Relaxed structures: P2/c GdTaO4(11-1) on Fm-3m K2SnCl6(100)

2 cells of GdTaO4(11-1) on 2 of K2SnCl6(100), with [101] along [011]; the film is strained by +4.3% and +0.1% in the plane and −1.5% along its normal. The learned potential PET-MAD placed the film on the substrate, for up to three pairs of terminations. DFT then relaxed up to 6 Å on each side of the interface, with the rest of the substrate held and the rest of the film rigid, and the same atoms of each slab alone.

The interface (48 Cl, 24 Gd, 16 K, 96 O, 8 Sn and 24 Ta atoms), relaxed in r2SCAN+rVV10:
216
Lattice="6.9867 0 0 0 13.9734 0 0 0 53.76" pbc="T T F"
Cl 3.451 3.485 7.183
Cl 3.451 10.472 7.183
K 3.434 0.003 7.766
K 3.434 6.99 7.766
Sn 3.499 3.489 9.637
Cl 5.213 5.22 9.648
Sn 3.499 10.476 9.637
Cl 5.213 12.207 9.648
Cl 1.774 1.766 9.715
Cl 5.215 1.758 9.653
Cl 1.776 5.216 9.71
Cl 5.215 8.745 9.653
Cl 1.774 8.753 9.715
Cl 1.776 12.202 9.71
K 0.007 3.494 12.131
Cl 3.533 3.496 12.085
K 0.007 10.481 12.131
Cl 3.533 10.483 12.085
K 3.5 -0.001 12.224
Cl 6.978 -0.001 12.194
K 3.5 6.986 12.224
Cl 6.978 6.986 12.194
Sn 0 0 14.636
Cl 1.723 1.723 14.636
Cl 5.264 1.723 14.636
Cl 1.723 5.264 14.636
Cl 5.264 5.264 14.636
Sn 0 6.987 14.636
Cl 1.723 8.71 14.636
Cl 5.264 8.71 14.636
Cl 1.723 12.251 14.636
Cl 5.264 12.251 14.636
Cl 0 0 17.073
K 3.493 0 17.106
K 0 3.493 17.106
Cl 3.493 3.493 17.14
Cl 0 6.987 17.073
K 3.493 6.987 17.106
K 0 10.48 17.106
Cl 3.493 10.48 17.14
Cl 1.77 1.77 19.576
Cl 5.216 1.77 19.576
Sn 3.493 3.493 19.576
Cl 1.77 5.216 19.576
Cl 5.216 5.216 19.576
Cl 1.77 8.757 19.576
Cl 5.216 8.757 19.576
Sn 3.493 10.48 19.576
Cl 1.77 12.203 19.576
Cl 5.216 12.203 19.576
K 6.881 10.768 21.884
Cl 3.515 3.491 21.996
K 2.999 7.055 22.046
Cl 3.555 10.45 22.022
K 3.534 13.877 21.995
Cl 6.737 0.015 22.133
K 0.035 3.326 22.055
Cl 5.593 5.971 23.164
Cl 0.834 8.586 23.815
Cl 2.038 1.521 24.133
Cl 1.639 12.1 24.25
Cl 1.63 5.319 24.387
Sn 0.136 0.034 24.576
Cl 5.708 1.974 24.793
Cl 5.259 12.476 24.871
Sn 6.754 6.766 25.138
Cl 4.968 8.252 25.747
K 0.139 10.461 26.542
K 1.319 3.192 26.564
Cl 5.832 5.001 26.564
Cl 0.785 0.01 26.945
Cl 1.237 7.513 26.975
O 2.934 9.333 28.607
O 6.333 2.282 28.674
O 2.378 2.467 28.89
O 0.453 11.789 28.922
O 3.777 4.935 28.963
O 5.936 9.477 28.954
O 1.013 5.276 29.443
O 4.622 12.332 29.385
Ta 0.699 1.373 29.649
Gd 5.858 4.523 29.612
O 5.538 6.988 29.636
Ta 4.183 8.428 29.66
Gd 2.523 11.483 29.733
O 2.119 13.944 29.732
Gd 4.206 0.874 29.817
Gd 0.655 7.832 29.768
Ta 2.457 4.149 29.916
Ta 6.036 11.164 29.908
O 6.354 0.408 30.588
O 2.827 7.491 30.585
O 0.872 2.835 30.838
O 4.233 2.991 30.803
O 0.784 9.965 30.84
O 4.324 9.953 30.806
O 2.655 4.695 31.819
O 6.188 11.684 31.815
O 5.963 4.827 31.91
O 3.949 0.244 32.016
O 0.44 7.214 32.006
O 2.515 11.795 31.967
O 1.227 0.733 32.7
Ta 4.381 3.562 32.679
O 4.725 7.725 32.657
Ta 0.902 10.532 32.701
Gd 2.59 6.836 32.789
Gd 6.097 13.809 32.807
Gd 0.87 3.238 33.019
Gd 4.368 10.223 33.022
O 5.722 2.327 33.082
Ta 6.052 6.492 33.071
O 2.243 9.299 33.112
Ta 2.566 13.488 33.084
O 3.004 2.799 33.706
O 6.495 9.779 33.709
O 4.467 5.249 33.801
O 0.977 12.238 33.805
O 0.807 5.325 33.985
O 4.3 12.312 33.985
O 2.777 0.078 34.943
O 6.271 7.064 34.943
O 6.11 0.15 35.119
O 2.617 7.137 35.119
O 0.595 2.598 35.208
O 4.088 9.585 35.208
O 4.828 3.115 35.826
Ta 0.997 5.895 35.841
O 1.335 10.102 35.826
Ta 4.49 12.881 35.841
Gd 2.717 2.225 35.966
Gd 6.211 9.212 35.966
Gd 4.453 5.551 36.092
Gd 0.96 12.537 36.092
Ta 6.172 1.877 36.216
O 2.345 4.659 36.234
Ta 2.679 8.864 36.216
O 5.838 11.645 36.234
O 4.554 0.636 36.936
O 6.576 5.176 36.852
O 1.06 7.622 36.936
O 3.083 12.163 36.852
O 0.899 0.704 37.115
O 4.392 7.691 37.115
O 6.363 2.443 38.074
O 2.87 9.43 38.074
O 2.709 2.516 38.25
O 6.202 9.503 38.25
O 4.18 4.964 38.339
O 0.687 11.951 38.339
Ta 1.089 1.273 38.971
O 1.427 5.481 38.956
Ta 4.583 8.26 38.971
O 4.92 12.467 38.956
Gd 6.303 4.591 39.097
Gd 2.81 11.577 39.097
Gd 4.546 0.929 39.222
Gd 1.052 7.916 39.222
Ta 2.771 4.243 39.347
Ta 6.265 11.23 39.347
O 2.437 0.037 39.365
O 5.931 7.024 39.365
O 6.668 0.555 39.982
O 3.175 7.542 39.982
O 1.153 3.001 40.066
O 4.646 9.988 40.066
O 4.484 3.07 40.246
O 0.991 10.056 40.246
O 2.962 4.809 41.205
O 6.455 11.796 41.205
O 6.295 4.882 41.38
O 2.801 11.868 41.38
O 4.272 0.343 41.469
O 0.779 7.329 41.469
O 1.508 0.817 42.035
O 5.001 7.804 42.035
Ta 4.688 3.606 42.104
Ta 1.195 10.593 42.104
Gd 2.893 6.917 42.194
Gd 6.386 13.904 42.194
Gd 1.155 3.359 42.342
Gd 4.648 10.346 42.342
O 6.029 2.384 42.504
Ta 6.348 6.605 42.474
O 2.535 9.37 42.504
Ta 2.855 13.592 42.474
O 3.283 2.895 43.136
O 6.777 9.882 43.136
O 4.768 5.279 43.202
O 1.275 12.266 43.202
O 1.127 5.497 43.382
O 4.62 12.483 43.382
O 2.897 0.162 44.34
O 6.39 7.148 44.34
O 6.62 0.173 44.419
O 0.894 2.77 44.436
O 3.126 7.16 44.419
O 4.388 9.757 44.436
Gd 2.967 2.305 45.325
Ta 1.281 5.965 45.298
Gd 6.46 9.291 45.325
Ta 4.774 12.952 45.298
Ta 6.549 1.83 45.428
O 5.11 3.217 45.438
Gd 4.818 5.489 45.378
Ta 3.056 8.817 45.428
O 1.617 10.204 45.438
Gd 1.325 12.476 45.378
O 2.701 4.785 45.799
O 6.194 11.771 45.799
O 4.826 0.741 46.089
O 1.332 7.728 46.089
O 6.852 5.259 46.197
O 3.359 12.245 46.197
O 0.877 1.43 46.632
O 4.37 8.416 46.632

The strained slab of P2/c GdTaO4(11-1) alone (24 Gd, 96 O and 24 Ta atoms), relaxed in r2SCAN+rVV10:
144
Lattice="6.9867 0 0 0 13.9734 0 0 0 32" pbc="T T F"
O 6.368 1.692 6.921
O 2.874 8.679 6.922
O 3.878 4.795 7.338
O 0.384 11.781 7.338
O 2.43 2.324 7.454
O 5.924 9.311 7.454
O 1.089 5.275 7.765
O 4.583 12.262 7.765
Ta 0.706 1.249 8.105
O 5.618 6.828 8.096
Ta 4.199 8.236 8.105
O 2.125 13.815 8.096
Gd 4.282 0.766 8.203
Gd 5.944 4.524 8.152
Gd 0.788 7.753 8.203
Gd 2.451 11.511 8.152
Ta 2.495 4.078 8.264
Ta 5.989 11.065 8.264
O 6.374 0.328 9.115
O 0.652 2.903 9.12
O 2.881 7.314 9.115
O 4.145 9.89 9.12
O 4.341 2.924 9.22
O 0.848 9.91 9.22
O 2.641 4.564 10.183
O 6.135 11.551 10.183
O 3.954 0.176 10.421
O 5.988 4.774 10.372
O 0.461 7.162 10.421
O 2.495 11.761 10.372
O 1.246 0.703 11.06
Ta 4.393 3.478 11.09
O 4.739 7.689 11.06
Ta 0.9 10.465 11.09
Gd 2.605 6.711 11.236
Gd 6.098 13.698 11.236
Gd 0.869 3.158 11.371
Gd 4.362 10.144 11.371
O 5.729 2.261 11.53
Ta 6.062 6.455 11.483
O 2.235 9.247 11.53
Ta 2.569 13.442 11.483
O 2.998 2.728 12.101
O 6.492 9.715 12.101
O 4.439 5.207 12.189
O 0.945 12.193 12.189
O 0.809 5.263 12.386
O 4.302 12.25 12.386
O 2.78 0.016 13.345
O 6.273 7.003 13.345
O 6.112 0.089 13.52
O 2.619 7.075 13.52
O 0.597 2.537 13.61
O 4.09 9.523 13.61
O 4.83 3.053 14.227
Ta 0.999 5.833 14.242
O 1.337 10.04 14.227
Ta 4.493 12.819 14.242
Gd 2.72 2.163 14.367
Gd 6.213 9.15 14.367
Gd 4.456 5.489 14.493
Gd 0.963 12.475 14.493
Ta 6.175 1.816 14.618
O 2.347 4.597 14.636
Ta 2.681 8.802 14.618
O 5.841 11.583 14.636
O 4.556 0.574 15.337
O 6.578 5.115 15.253
O 1.063 7.561 15.337
O 3.085 12.101 15.253
O 0.901 0.642 15.517
O 4.394 7.629 15.517
O 6.365 2.381 16.475
O 2.872 9.368 16.475
O 2.711 2.454 16.651
O 4.183 4.902 16.74
O 6.205 9.441 16.651
O 0.689 11.889 16.74
Ta 1.092 1.212 17.373
O 1.429 5.419 17.358
Ta 4.585 8.198 17.373
O 4.923 12.406 17.358
Gd 6.305 4.529 17.498
Gd 2.812 11.516 17.498
Gd 4.548 0.868 17.624
Gd 1.055 7.854 17.624
Ta 2.774 4.181 17.748
Ta 6.267 11.168 17.748
O 5.933 6.962 17.766
O 2.439 13.949 17.766
O 6.671 0.493 18.384
O 3.177 7.48 18.384
O 1.155 2.939 18.468
O 4.648 9.926 18.468
O 4.487 3.008 18.647
O 0.993 9.995 18.647
O 2.964 4.747 19.606
O 6.458 11.734 19.606
O 6.297 4.82 19.782
O 2.804 11.806 19.782
O 4.275 0.281 19.871
O 0.781 7.268 19.871
O 1.51 0.755 20.437
O 5.003 7.742 20.437
Ta 4.69 3.544 20.505
Ta 1.197 10.531 20.505
Gd 2.895 6.856 20.595
Gd 6.388 13.842 20.595
Gd 1.157 3.297 20.744
Gd 4.651 10.284 20.744
O 6.031 2.322 20.905
Ta 6.35 6.543 20.875
O 2.538 9.309 20.905
Ta 2.857 13.53 20.875
O 3.286 2.833 21.537
O 6.779 9.82 21.537
O 4.77 5.217 21.603
O 1.277 12.204 21.603
O 1.129 5.435 21.784
O 4.623 12.421 21.784
O 2.899 0.1 22.742
O 6.392 7.087 22.742
O 6.622 0.111 22.82
O 0.897 2.708 22.838
O 3.128 7.098 22.82
O 4.39 9.695 22.838
Gd 2.97 2.243 23.726
Ta 1.283 5.903 23.7
Gd 6.463 9.229 23.726
Ta 4.777 12.89 23.7
Ta 6.552 1.768 23.829
O 5.112 3.155 23.84
Gd 4.821 5.427 23.779
Ta 3.058 8.755 23.829
O 1.619 10.142 23.84
Gd 1.327 12.414 23.779
O 2.703 4.723 24.201
O 6.196 11.71 24.201
O 4.828 0.679 24.49
O 1.335 7.666 24.49
O 6.855 5.197 24.598
O 3.361 12.184 24.598
O 0.879 1.368 25.034
O 4.373 8.355 25.034
